Relaxed surfaces of Y2WO6 (P212121)

Miller indices refer to the conventional cell with roughly a = 5.2 Å, b = 9.0 Å, c = 9.9 Å. A slab's termination, or an adsorbate's site, needn't be the most stable one. Unless it was free, the lattice is the bulk crystal's, which may come from another functional.

A (120) slab (72 O, 12 W and 24 Y atoms), relaxed in RPBE with the first 42 atoms held:
108
Lattice="10.0747 0 0 0 14.0257 0 0 0 25.833" pbc="T T F"
O 4.701 5.545 10.638
O 2.053 4.554 11.122
O 5.373 8.672 11.075
O 7.09 3.396 11.239
O 0.336 13.304 11.286
O 9.739 2.405 11.723
O 0.049 10.482 11.81
W 1.536 11.873 11.882
O 4.354 3.352 12.048
Y 3.763 1.13 12.121
W 3.501 5.154 12.138
O 3.226 7.045 12.191
O 7.449 7.05 12.155
O 5.72 13.758 12.179
O 10.026 6.525 12.328
O 6.849 10.419 12.343
O 2.985 12.963 12.335
Y 1.275 8.456 12.393
O 2.625 10.385 12.353
Y 0.364 4.294 12.715
Y 4.673 11.422 12.815
Y 9.711 0.524 13.018
Y 5.401 7.652 13.118
Y 6.312 3.49 13.44
O 1.811 1.526 13.49
O 7.663 1.561 13.48
O 4.989 5.42 13.505
O 8.022 13.009 13.498
O 8.263 4.901 13.642
O 2.412 4.896 13.678
W 8.538 6.791 13.695
Y 8.8 10.816 13.712
O 0.683 12.213 13.654
O 9.392 8.593 13.785
W 6.574 0.073 13.951
O 5.086 1.463 14.023
O 4.701 9.541 14.11
O 5.373 12.667 14.547
O 2.053 8.549 14.594
O 7.09 7.392 14.711
O 0.336 3.274 14.758
O 9.739 6.4 15.195
O 2.179 0.504 7.631
O 0.477 9.183 7.596
O 3.912 2.682 8.18
O 9.784 12.549 8.303
O 3.083 8.985 8.44
O 2.626 6.416 8.477
O 0.066 6.579 8.521
W 1.441 7.979 8.53
O 4.597 13.39 8.456
W 3.553 0.965 8.687
O 7.403 3.21 8.724
O 5.688 9.804 8.796
O 0.058 2.646 8.922
O 6.581 6.464 8.886
Y 3.851 11.099 8.898
Y 1.076 4.677 9.085
Y 0.354 0.262 9.182
Y 4.755 7.412 9.277
Y 9.731 10.781 9.329
Y 5.475 3.599 9.763
O 7.615 11.613 9.929
O 8.25 0.914 9.999
Y 8.3 6.697 10.012
O 8.106 9.032 10.012
O 1.897 11.559 10.003
O 5.043 1.356 10.13
W 8.569 2.812 10.09
Y 6.375 13.543 10.089
O 2.463 0.956 10.173
O 1.037 8.485 10.194
O 9.333 4.666 10.335
W 6.632 10.052 10.444
O 5.066 11.55 10.602
O 0.028 0.395 15.231
W 1.595 1.894 15.389
O 4.296 7.279 15.498
O 6.075 3.461 15.639
W 3.531 9.133 15.743
O 0.006 10.589 15.703
O 7.5 10.99 15.66
Y 1.338 12.428 15.744
O 6.935 0.386 15.83
O 3.068 2.914 15.821
Y 3.263 5.249 15.821
O 3.213 11.032 15.835
O 2.577 0.333 15.904
Y 0.437 8.346 16.07
Y 4.694 1.165 16.504
Y 9.792 4.534 16.556
Y 6.113 7.268 16.748
Y 5.391 11.684 16.651
Y 8.888 0.846 16.935
O 1.543 5.481 16.947
O 5.095 9.3 16.911
O 0.651 2.142 17.037
O 2.366 8.735 17.109
W 8.59 10.981 17.146
W 6.478 3.966 17.303
O 5.104 5.367 17.312
O 8.12 2.961 17.393
O 7.663 5.529 17.356
O 9.634 12.581 17.377
O 4.747 13.422 17.53
O 8.95 9.264 17.653
O 5.515 2.762 18.237
O 7.216 11.441 18.202

A (120) slab (72 O, 12 W and 24 Y atoms), relaxed in RPBE with the first 74 atoms held:
108
Lattice="10.0747 0 0 0 14.0257 0 0 0 25.833" pbc="T T F"
O 0.477 9.183 6.346
O 2.179 0.504 6.381
O 3.912 2.682 6.93
O 9.784 12.549 7.053
O 2.626 6.416 7.227
O 3.083 8.985 7.19
O 4.597 13.39 7.206
O 0.066 6.579 7.271
W 1.441 7.979 7.28
W 3.553 0.965 7.437
O 7.403 3.21 7.474
O 5.688 9.804 7.546
O 6.581 6.464 7.636
Y 3.851 11.099 7.648
O 0.058 2.646 7.672
Y 1.076 4.677 7.835
Y 0.354 0.262 7.932
Y 4.755 7.412 8.027
Y 9.731 10.781 8.079
Y 5.475 3.599 8.513
O 8.25 0.914 8.749
O 7.615 11.613 8.679
W 8.569 2.812 8.84
Y 8.3 6.697 8.762
O 8.106 9.032 8.762
O 1.897 11.559 8.753
Y 6.375 13.543 8.839
O 2.463 0.956 8.923
O 5.043 1.356 8.88
O 1.037 8.485 8.944
O 9.333 4.666 9.085
W 6.632 10.052 9.194
O 4.701 5.545 9.388
O 5.066 11.55 9.352
O 5.373 8.672 9.825
O 2.053 4.554 9.872
O 7.09 3.396 9.989
O 0.336 13.304 10.036
O 9.739 2.405 10.473
O 0.049 10.482 10.56
W 1.536 11.873 10.632
O 4.354 3.352 10.798
Y 3.763 1.13 10.871
W 3.501 5.154 10.888
O 3.226 7.045 10.941
O 7.449 7.05 10.905
O 5.72 13.758 10.929
O 10.026 6.525 11.078
Y 1.275 8.456 11.143
O 2.625 10.385 11.103
O 6.849 10.419 11.093
O 2.985 12.963 11.085
Y 0.364 4.294 11.465
Y 4.673 11.422 11.565
Y 9.711 0.524 11.768
Y 5.401 7.652 11.868
O 1.811 1.526 12.24
O 7.663 1.561 12.23
Y 6.312 3.49 12.19
O 8.022 13.009 12.248
O 4.989 5.42 12.255
O 2.412 4.896 12.428
O 8.263 4.901 12.392
W 8.538 6.791 12.445
O 0.683 12.213 12.404
O 9.392 8.593 12.535
Y 8.8 10.816 12.462
W 6.574 0.073 12.701
O 5.086 1.463 12.773
O 4.701 9.541 12.86
O 2.053 8.549 13.344
O 5.373 12.667 13.297
O 0.336 3.274 13.508
O 7.09 7.392 13.461
O 0.028 0.396 13.981
W 1.591 1.895 14.141
O 9.536 6.461 14.086
O 4.294 7.277 14.241
O 6.081 3.462 14.39
O 7.504 10.988 14.416
W 3.533 9.129 14.493
O 0.005 10.594 14.455
Y 1.342 12.428 14.494
O 6.934 0.384 14.579
O 3.064 2.914 14.574
Y 3.262 5.25 14.561
O 3.214 11.029 14.585
O 2.576 0.333 14.654
Y 0.431 8.359 14.837
Y 4.69 1.157 15.254
Y 9.762 4.537 15.316
Y 5.393 11.677 15.399
Y 6.115 7.257 15.491
O 1.514 5.514 15.64
Y 8.885 0.845 15.686
O 5.099 9.29 15.659
O 0.647 2.143 15.789
O 2.371 8.735 15.862
W 8.593 10.993 15.905
O 5.084 5.356 16.05
O 8.107 2.949 16.147
W 6.461 3.957 16.065
O 9.639 12.589 16.132
O 7.634 5.511 16.171
O 4.743 13.413 16.277
O 8.97 9.288 16.43
O 5.493 2.749 16.99
O 7.214 11.452 16.954

A (120) slab with H added as an adsorbate (1 H, 72 O, 12 W and 24 Y atoms, net moment 1 μB), relaxed in RPBE with the first 74 atoms held:
109
Lattice="10.0747 0 0 0 14.0257 0 0 0 25.833" pbc="T T F"
O 0.477 9.183 6.346
O 2.179 0.504 6.381
O 3.912 2.682 6.93
O 9.784 12.549 7.053
O 2.626 6.416 7.227
O 3.083 8.985 7.19
O 4.597 13.39 7.206
O 0.066 6.579 7.271
W 1.441 7.979 7.28
W 3.553 0.965 7.437
O 7.403 3.21 7.474
O 5.688 9.804 7.546
O 6.581 6.464 7.636
Y 3.851 11.099 7.648
O 0.058 2.646 7.672
Y 1.076 4.677 7.835
Y 0.354 0.262 7.932
Y 4.755 7.412 8.027
Y 9.731 10.781 8.079
Y 5.475 3.599 8.513
O 8.25 0.914 8.749
O 7.615 11.613 8.679
W 8.569 2.812 8.84
Y 8.3 6.697 8.762
O 8.106 9.032 8.762
O 1.897 11.559 8.753
Y 6.375 13.543 8.839
O 2.463 0.956 8.923
O 5.043 1.356 8.88
O 1.037 8.485 8.944
O 9.333 4.666 9.085
W 6.632 10.052 9.194
O 4.701 5.545 9.388
O 5.066 11.55 9.352
O 5.373 8.672 9.825
O 2.053 4.554 9.872
O 7.09 3.396 9.989
O 0.336 13.304 10.036
O 9.739 2.405 10.473
O 0.049 10.482 10.56
W 1.536 11.873 10.632
O 4.354 3.352 10.798
Y 3.763 1.13 10.871
W 3.501 5.154 10.888
O 3.226 7.045 10.941
O 7.449 7.05 10.905
O 5.72 13.758 10.929
O 10.026 6.525 11.078
Y 1.275 8.456 11.143
O 2.625 10.385 11.103
O 6.849 10.419 11.093
O 2.985 12.963 11.085
Y 0.364 4.294 11.465
Y 4.673 11.422 11.565
Y 9.711 0.524 11.768
Y 5.401 7.652 11.868
O 1.811 1.526 12.24
O 7.663 1.561 12.23
Y 6.312 3.49 12.19
O 8.022 13.009 12.248
O 4.989 5.42 12.255
O 2.412 4.896 12.428
O 8.263 4.901 12.392
W 8.538 6.791 12.445
O 0.683 12.213 12.404
O 9.392 8.593 12.535
Y 8.8 10.816 12.462
W 6.574 0.073 12.701
O 5.086 1.463 12.773
O 4.701 9.541 12.86
O 2.053 8.549 13.344
O 5.373 12.667 13.297
O 0.336 3.274 13.508
O 7.09 7.392 13.461
O 0.063 0.395 13.98
W 1.584 1.887 14.138
O 9.528 6.48 14.097
O 4.284 7.292 14.231
O 6.004 3.428 14.396
O 7.506 10.961 14.409
W 3.534 9.108 14.488
O 10.07 10.608 14.46
Y 1.371 12.438 14.479
O 6.889 0.407 14.598
O 3.078 2.918 14.563
Y 3.263 5.245 14.559
O 3.245 11.055 14.602
O 2.651 0.344 14.651
Y 0.435 8.365 14.835
Y 4.72 1.346 15.098
Y 9.74 4.548 15.304
Y 5.435 11.573 15.293
Y 6.112 7.227 15.496
O 1.505 5.519 15.635
O 5.14 9.319 15.649
Y 8.868 0.891 15.661
O 0.679 2.127 15.793
O 2.376 8.757 15.868
W 8.614 11.023 15.909
O 5.049 5.382 16.026
O 8.137 2.935 16.064
W 6.445 3.954 16.099
O 9.661 12.597 16.144
O 7.625 5.512 16.176
O 4.764 13.439 16.399
O 9.008 9.352 16.496
O 7.184 11.525 16.899
O 5.495 2.669 16.967
H 5.061 13.54 17.316

A (120) slab (72 O, 12 W and 24 Y atoms), relaxed in r2SCAN with the first 40 atoms held:
108
Lattice="9.9052 0 0 0 13.8162 0 0 0 25.6899" pbc="T T F"
O 2.016 4.516 11.069
O 5.256 8.611 11.065
O 6.969 3.365 11.202
O 0.304 13.086 11.206
O 9.601 2.356 11.631
O 0.063 10.326 11.758
W 1.515 11.71 11.822
O 4.28 3.347 11.974
Y 3.684 1.146 12.072
W 3.438 5.111 12.09
O 3.164 6.991 12.134
O 7.295 6.962 12.087
O 5.625 13.566 12.138
O 9.842 6.455 12.24
Y 1.269 8.346 12.325
O 2.61 10.248 12.282
O 6.741 10.298 12.303
O 2.936 12.805 12.265
Y 0.34 4.239 12.628
Y 4.612 11.301 12.762
Y 9.565 0.524 12.928
Y 5.293 7.587 13.062
O 1.789 1.528 13.386
O 7.563 1.578 13.408
Y 6.221 3.48 13.365
O 7.889 12.837 13.424
O 4.889 5.371 13.45
O 8.117 4.835 13.556
O 2.343 4.864 13.603
W 8.39 6.715 13.6
Y 8.636 10.68 13.617
O 0.673 12.075 13.551
O 9.232 8.479 13.716
W 6.467 0.116 13.868
O 5.016 1.499 13.932
O 4.649 9.47 14.059
O 2.016 8.461 14.488
O 5.256 12.556 14.484
O 0.304 3.215 14.625
O 6.969 7.309 14.621
O 0.478 9.016 7.558
O 2.134 0.557 7.653
O 9.612 12.317 8.259
O 3.635 2.824 8.353
O 2.633 6.351 8.438
O 0.107 6.42 8.505
W 1.402 7.842 8.521
O 3.01 8.883 8.523
O 4.478 13.255 8.487
W 3.449 1.043 8.744
O 7.293 3.153 8.693
O 5.598 9.648 8.784
O 0.068 2.576 8.892
Y 3.77 10.981 8.873
Y 1.179 4.53 9.033
O 6.446 6.16 9.048
Y 0.322 0.232 9.14
Y 4.677 7.345 9.26
Y 9.581 10.578 9.321
Y 5.408 3.701 9.694
O 7.517 11.457 9.931
O 8.11 0.891 9.981
Y 8.234 6.569 10.046
O 7.957 8.882 9.98
O 1.862 11.402 9.956
Y 6.265 13.374 10.044
O 4.958 1.408 10.075
W 8.434 2.778 10.055
O 0.907 8.361 10.148
O 2.374 0.926 10.194
O 9.234 4.568 10.312
W 6.521 9.93 10.416
O 4.407 5.504 10.505
O 5.004 11.41 10.553
O 0.051 0.415 15.137
O 9.36 6.322 15.185
W 1.569 1.896 15.274
O 4.282 7.257 15.378
O 5.86 3.464 15.542
O 7.326 10.899 15.496
Y 3.282 5.257 15.644
W 3.482 9.048 15.634
O 0.005 10.418 15.615
Y 1.312 12.267 15.646
O 6.814 0.424 15.734
O 3.005 2.943 15.71
O 3.158 10.935 15.709
O 2.565 0.368 15.758
Y 0.456 8.124 15.996
Y 4.628 1.248 16.369
Y 9.629 4.48 16.43
Y 5.274 11.593 16.55
O 1.493 5.666 16.642
Y 6.131 7.295 16.657
Y 8.722 0.844 16.817
O 5.02 9.249 16.798
O 0.646 2.177 16.906
W 8.402 10.782 16.945
O 2.341 8.672 16.997
O 7.963 2.943 17.167
W 6.354 3.984 17.168
O 5.059 5.406 17.185
O 9.43 12.387 17.203
O 7.585 5.474 17.252
O 8.587 9.001 17.337
O 4.659 13.325 17.431
O 7.087 11.269 18.037
O 5.43 2.809 18.132

A (120) slab with OH added as an adsorbate (1 H, 73 O, 12 W and 24 Y atoms, net moment 1 μB), relaxed in r2SCAN with the first 54 atoms held:
110
Lattice="9.9052 0 0 0 13.8162 0 0 0 25.6899" pbc="T T F"
O 0.478 9.016 6.308
O 2.134 0.557 6.403
O 9.612 12.317 7.009
O 3.635 2.824 7.103
O 2.633 6.351 7.188
O 4.478 13.255 7.237
O 0.107 6.42 7.255
W 1.402 7.842 7.271
O 3.01 8.883 7.273
O 7.293 3.153 7.443
W 3.449 1.043 7.494
O 5.598 9.648 7.534
O 0.068 2.576 7.642
Y 3.77 10.981 7.623
Y 1.179 4.53 7.783
O 6.446 6.16 7.798
Y 0.322 0.232 7.89
Y 4.677 7.345 8.01
Y 9.581 10.578 8.071
Y 5.408 3.701 8.444
O 8.11 0.891 8.731
O 7.957 8.882 8.73
O 1.862 11.402 8.706
O 7.517 11.457 8.681
O 4.958 1.408 8.825
W 8.434 2.778 8.805
Y 8.234 6.569 8.796
Y 6.265 13.374 8.794
O 2.374 0.926 8.944
O 0.907 8.361 8.898
O 9.234 4.568 9.062
W 6.521 9.93 9.166
O 4.407 5.504 9.255
O 5.004 11.41 9.303
O 2.016 4.516 9.819
O 5.256 8.611 9.815
O 6.969 3.365 9.952
O 0.304 13.086 9.956
O 9.601 2.356 10.381
O 0.063 10.326 10.508
W 1.515 11.71 10.572
O 4.28 3.347 10.724
Y 3.684 1.146 10.822
W 3.438 5.111 10.84
O 7.295 6.962 10.837
O 3.164 6.991 10.884
O 5.625 13.566 10.888
O 9.842 6.455 10.99
O 2.61 10.248 11.032
O 2.936 12.805 11.015
Y 1.269 8.346 11.075
O 6.741 10.298 11.053
Y 0.34 4.239 11.378
Y 4.612 11.301 11.512
Y 9.606 0.568 11.668
Y 5.231 7.664 11.864
Y 6.248 3.513 12.009
O 4.91 5.38 12.097
O 7.891 12.861 12.139
O 1.828 1.513 12.214
O 7.567 1.584 12.223
O 8.146 4.828 12.253
O 2.297 4.898 12.333
W 8.417 6.721 12.308
Y 8.65 10.665 12.34
O 0.699 12.109 12.292
O 9.256 8.461 12.455
W 6.468 0.116 12.62
O 5.001 1.452 12.701
O 4.595 9.561 12.858
O 5.28 12.553 13.246
O 6.919 7.319 13.324
O 2.031 8.512 13.264
O 0.362 3.278 13.447
O 0.075 0.451 13.885
O 9.325 6.346 13.946
W 1.558 1.91 14.091
O 4.275 7.291 14.102
O 5.885 3.478 14.216
O 7.399 10.995 14.236
O 9.894 10.404 14.295
Y 3.259 5.308 14.409
W 3.433 9.038 14.439
Y 1.266 12.251 14.413
O 6.754 0.417 14.523
O 3.025 2.968 14.468
O 2.604 0.389 14.639
O 3.136 10.944 14.595
Y 0.378 8.193 14.83
Y 4.639 1.389 14.988
Y 9.611 4.521 15.218
Y 5.387 11.432 15.175
O 1.488 5.663 15.429
Y 6.273 7.384 15.38
Y 8.706 0.815 15.557
O 8.121 8.802 15.636
O 5.028 9.262 15.554
O 0.649 2.155 15.708
O 2.354 8.587 15.799
W 8.444 10.679 15.769
O 7.956 2.936 15.881
W 6.35 3.999 15.861
O 5.083 5.407 15.889
O 9.388 12.42 15.895
O 7.6 5.455 16.015
O 4.621 13.313 16.203
O 5.409 2.77 16.768
O 7.065 11.226 16.761
O 9.868 9.883 16.929
H 0.672 10.435 17.269

A (120) slab with OH added as an adsorbate (1 H, 73 O, 12 W and 24 Y atoms, net moment 1 μB), relaxed in r2SCAN with the first 54 atoms held:
110
Lattice="9.9052 0 0 0 13.8162 0 0 0 25.6899" pbc="T T F"
O 0.478 9.016 6.308
O 2.134 0.557 6.403
O 9.612 12.317 7.009
O 3.635 2.824 7.103
O 2.633 6.351 7.188
O 4.478 13.255 7.237
O 0.107 6.42 7.255
W 1.402 7.842 7.271
O 3.01 8.883 7.273
O 7.293 3.153 7.443
W 3.449 1.043 7.494
O 5.598 9.648 7.534
O 0.068 2.576 7.642
Y 3.77 10.981 7.623
Y 1.179 4.53 7.783
O 6.446 6.16 7.798
Y 0.322 0.232 7.89
Y 4.677 7.345 8.01
Y 9.581 10.578 8.071
Y 5.408 3.701 8.444
O 8.11 0.891 8.731
O 7.957 8.882 8.73
O 1.862 11.402 8.706
O 7.517 11.457 8.681
O 4.958 1.408 8.825
W 8.434 2.778 8.805
Y 8.234 6.569 8.796
Y 6.265 13.374 8.794
O 2.374 0.926 8.944
O 0.907 8.361 8.898
O 9.234 4.568 9.062
W 6.521 9.93 9.166
O 4.407 5.504 9.255
O 5.004 11.41 9.303
O 2.016 4.516 9.819
O 5.256 8.611 9.815
O 6.969 3.365 9.952
O 0.304 13.086 9.956
O 9.601 2.356 10.381
O 0.063 10.326 10.508
W 1.515 11.71 10.572
O 4.28 3.347 10.724
Y 3.684 1.146 10.822
W 3.438 5.111 10.84
O 7.295 6.962 10.837
O 3.164 6.991 10.884
O 5.625 13.566 10.888
O 9.842 6.455 10.99
O 2.61 10.248 11.032
O 2.936 12.805 11.015
Y 1.269 8.346 11.075
O 6.741 10.298 11.053
Y 0.34 4.239 11.378
Y 4.612 11.301 11.512
Y 9.608 0.569 11.668
Y 5.224 7.678 11.88
Y 6.235 3.499 12.006
O 4.905 5.383 12.108
O 1.836 1.548 12.205
O 7.569 1.578 12.211
O 8.119 4.819 12.2
O 7.903 12.851 12.167
O 2.295 4.906 12.331
W 8.407 6.693 12.292
O 0.707 12.092 12.31
Y 8.652 10.65 12.382
O 9.29 8.44 12.493
W 6.471 0.109 12.618
O 4.999 1.452 12.702
O 4.607 9.576 12.875
O 2.078 8.493 13.232
O 5.308 12.539 13.241
O 6.942 7.349 13.328
O 0.353 3.3 13.449
O 0.096 0.484 13.87
O 9.295 6.263 13.917
W 1.565 1.93 14.081
O 4.298 7.306 14.11
O 5.896 3.498 14.219
O 7.409 10.859 14.258
Y 3.282 5.336 14.387
O 0.037 10.382 14.383
Y 1.272 12.254 14.442
O 6.748 0.438 14.516
O 3.028 2.999 14.464
W 3.436 9.051 14.458
O 2.604 0.419 14.646
O 3.154 10.946 14.595
Y 0.4 8.097 14.7
Y 4.643 1.415 14.986
Y 5.429 11.406 15.165
Y 9.641 4.506 15.253
O 1.487 5.746 15.378
Y 6.319 7.406 15.393
Y 8.704 0.842 15.532
O 5.019 9.244 15.586
O 0.654 2.196 15.703
O 2.298 8.613 15.776
O 8.29 8.774 15.782
W 8.501 10.694 15.835
O 9.326 12.485 15.799
O 7.956 2.956 15.893
W 6.36 4.025 15.864
O 5.111 5.45 15.882
O 7.625 5.471 16.036
O 4.752 13.337 16.17
O 7.06 11.227 16.746
O 5.404 2.817 16.775
O 9.801 10.364 17.245
H 9.901 9.502 17.657

A (120) slab with OH added as an adsorbate (1 H, 73 O, 12 W and 24 Y atoms, net moment 1 μB), relaxed in r2SCAN with the first 54 atoms held:
110
Lattice="9.9052 0 0 0 13.8162 0 0 0 25.6899" pbc="T T F"
O 0.478 9.016 6.308
O 2.134 0.557 6.403
O 9.612 12.317 7.009
O 3.635 2.824 7.103
O 2.633 6.351 7.188
O 4.478 13.255 7.237
O 0.107 6.42 7.255
W 1.402 7.842 7.271
O 3.01 8.883 7.273
O 7.293 3.153 7.443
W 3.449 1.043 7.494
O 5.598 9.648 7.534
O 0.068 2.576 7.642
Y 3.77 10.981 7.623
Y 1.179 4.53 7.783
O 6.446 6.16 7.798
Y 0.322 0.232 7.89
Y 4.677 7.345 8.01
Y 9.581 10.578 8.071
Y 5.408 3.701 8.444
O 8.11 0.891 8.731
O 7.957 8.882 8.73
O 1.862 11.402 8.706
O 7.517 11.457 8.681
O 4.958 1.408 8.825
W 8.434 2.778 8.805
Y 8.234 6.569 8.796
Y 6.265 13.374 8.794
O 2.374 0.926 8.944
O 0.907 8.361 8.898
O 9.234 4.568 9.062
W 6.521 9.93 9.166
O 4.407 5.504 9.255
O 5.004 11.41 9.303
O 2.016 4.516 9.819
O 5.256 8.611 9.815
O 6.969 3.365 9.952
O 0.304 13.086 9.956
O 9.601 2.356 10.381
O 0.063 10.326 10.508
W 1.515 11.71 10.572
O 4.28 3.347 10.724
Y 3.684 1.146 10.822
W 3.438 5.111 10.84
O 7.295 6.962 10.837
O 3.164 6.991 10.884
O 5.625 13.566 10.888
O 9.842 6.455 10.99
O 2.61 10.248 11.032
O 2.936 12.805 11.015
Y 1.269 8.346 11.075
O 6.741 10.298 11.053
Y 0.34 4.239 11.378
Y 4.612 11.301 11.512
Y 9.603 0.569 11.659
Y 5.229 7.664 11.865
Y 6.239 3.497 12.002
O 4.903 5.371 12.109
O 1.835 1.579 12.192
O 7.573 1.578 12.193
O 8.118 4.819 12.204
O 7.914 12.851 12.16
O 2.288 4.909 12.328
W 8.407 6.696 12.3
O 0.712 12.09 12.315
Y 8.63 10.647 12.426
O 9.281 8.448 12.519
W 6.48 0.108 12.617
O 4.998 1.435 12.704
O 4.615 9.553 12.854
O 2.056 8.502 13.233
O 5.352 12.516 13.248
O 6.928 7.31 13.327
O 0.361 3.329 13.461
O 0.106 0.512 13.858
O 9.316 6.261 13.908
W 1.573 1.957 14.066
O 4.258 7.286 14.085
O 5.947 3.442 14.22
O 7.48 10.795 14.319
Y 3.231 5.334 14.385
W 3.437 9.066 14.435
Y 1.368 12.298 14.395
O 6.778 0.453 14.506
O 3.052 2.997 14.453
O 0.071 10.429 14.478
O 3.18 10.956 14.538
O 2.616 0.427 14.616
Y 0.416 8.102 14.739
Y 4.654 1.373 14.99
Y 5.519 11.362 15.173
Y 9.621 4.532 15.267
O 1.459 5.779 15.408
Y 6.206 7.313 15.366
Y 8.724 0.912 15.528
O 5.009 9.221 15.571
O 0.677 2.223 15.697
O 8.174 8.472 15.799
O 2.315 8.638 15.768
O 7.975 2.964 15.946
W 6.344 3.982 15.871
O 5.045 5.365 15.863
W 8.664 10.944 15.937
O 9.511 12.622 15.905
O 7.568 5.45 16.037
O 4.659 13.268 16.14
H 8.434 8.475 16.733
O 7.124 11.451 16.743
O 5.407 2.748 16.771
O 9.52 10.083 17.184

A (120) slab with OH added as an adsorbate (1 H, 73 O, 12 W and 24 Y atoms, net moment 1 μB), relaxed in r2SCAN with the first 54 atoms held:
110
Lattice="9.9052 0 0 0 13.8162 0 0 0 25.6899" pbc="T T F"
O 0.478 9.016 6.308
O 2.134 0.557 6.403
O 9.612 12.317 7.009
O 3.635 2.824 7.103
O 2.633 6.351 7.188
O 4.478 13.255 7.237
O 0.107 6.42 7.255
W 1.402 7.842 7.271
O 3.01 8.883 7.273
O 7.293 3.153 7.443
W 3.449 1.043 7.494
O 5.598 9.648 7.534
O 0.068 2.576 7.642
Y 3.77 10.981 7.623
Y 1.179 4.53 7.783
O 6.446 6.16 7.798
Y 0.322 0.232 7.89
Y 4.677 7.345 8.01
Y 9.581 10.578 8.071
Y 5.408 3.701 8.444
O 8.11 0.891 8.731
O 7.957 8.882 8.73
O 1.862 11.402 8.706
O 7.517 11.457 8.681
O 4.958 1.408 8.825
W 8.434 2.778 8.805
Y 8.234 6.569 8.796
Y 6.265 13.374 8.794
O 2.374 0.926 8.944
O 0.907 8.361 8.898
O 9.234 4.568 9.062
W 6.521 9.93 9.166
O 4.407 5.504 9.255
O 5.004 11.41 9.303
O 2.016 4.516 9.819
O 5.256 8.611 9.815
O 6.969 3.365 9.952
O 0.304 13.086 9.956
O 9.601 2.356 10.381
O 0.063 10.326 10.508
W 1.515 11.71 10.572
O 4.28 3.347 10.724
Y 3.684 1.146 10.822
W 3.438 5.111 10.84
O 7.295 6.962 10.837
O 3.164 6.991 10.884
O 5.625 13.566 10.888
O 9.842 6.455 10.99
O 2.61 10.248 11.032
O 2.936 12.805 11.015
Y 1.269 8.346 11.075
O 6.741 10.298 11.053
Y 0.34 4.239 11.378
Y 4.612 11.301 11.512
Y 9.62 0.573 11.71
Y 5.232 7.662 11.861
Y 6.238 3.487 12.013
O 4.91 5.388 12.097
O 1.813 1.525 12.231
O 7.568 1.579 12.212
O 8.12 4.829 12.218
O 7.905 12.851 12.182
O 2.296 4.9 12.327
W 8.404 6.706 12.297
Y 8.671 10.666 12.295
O 0.703 12.109 12.294
O 9.289 8.44 12.477
W 6.476 0.119 12.651
O 4.999 1.445 12.714
O 4.595 9.549 12.846
O 2.086 8.498 13.228
O 5.303 12.513 13.242
O 0.36 3.305 13.447
O 6.936 7.368 13.352
O 9.269 6.292 13.937
O 0.106 0.442 13.963
W 1.501 1.897 14.129
O 4.278 7.291 14.115
O 5.741 3.568 14.202
O 7.367 10.844 14.189
O 0.024 10.385 14.278
Y 3.278 5.272 14.376
W 3.46 9.067 14.426
Y 1.312 12.285 14.417
O 6.727 0.404 14.519
O 2.988 2.965 14.51
O 3.179 10.966 14.561
O 2.617 0.398 14.66
Y 0.469 8.065 14.713
Y 4.619 1.419 15.011
Y 9.632 4.526 15.233
Y 5.373 11.484 15.204
O 1.484 5.814 15.32
Y 6.171 7.322 15.387
O 5.049 9.267 15.549
W 8.468 10.741 15.649
O 0.631 2.265 15.735
O 7.914 3.034 15.664
Y 8.628 0.884 15.799
W 6.334 4.041 15.831
O 2.322 8.686 15.77
O 5.042 5.465 15.897
O 7.564 5.518 16.033
O 9.524 12.257 15.951
O 8.664 8.97 16.077
O 4.541 13.331 16.204
O 7.093 11.247 16.684
O 5.43 2.839 16.779
O 7.958 0.576 17.672
H 7.691 0.12 18.466
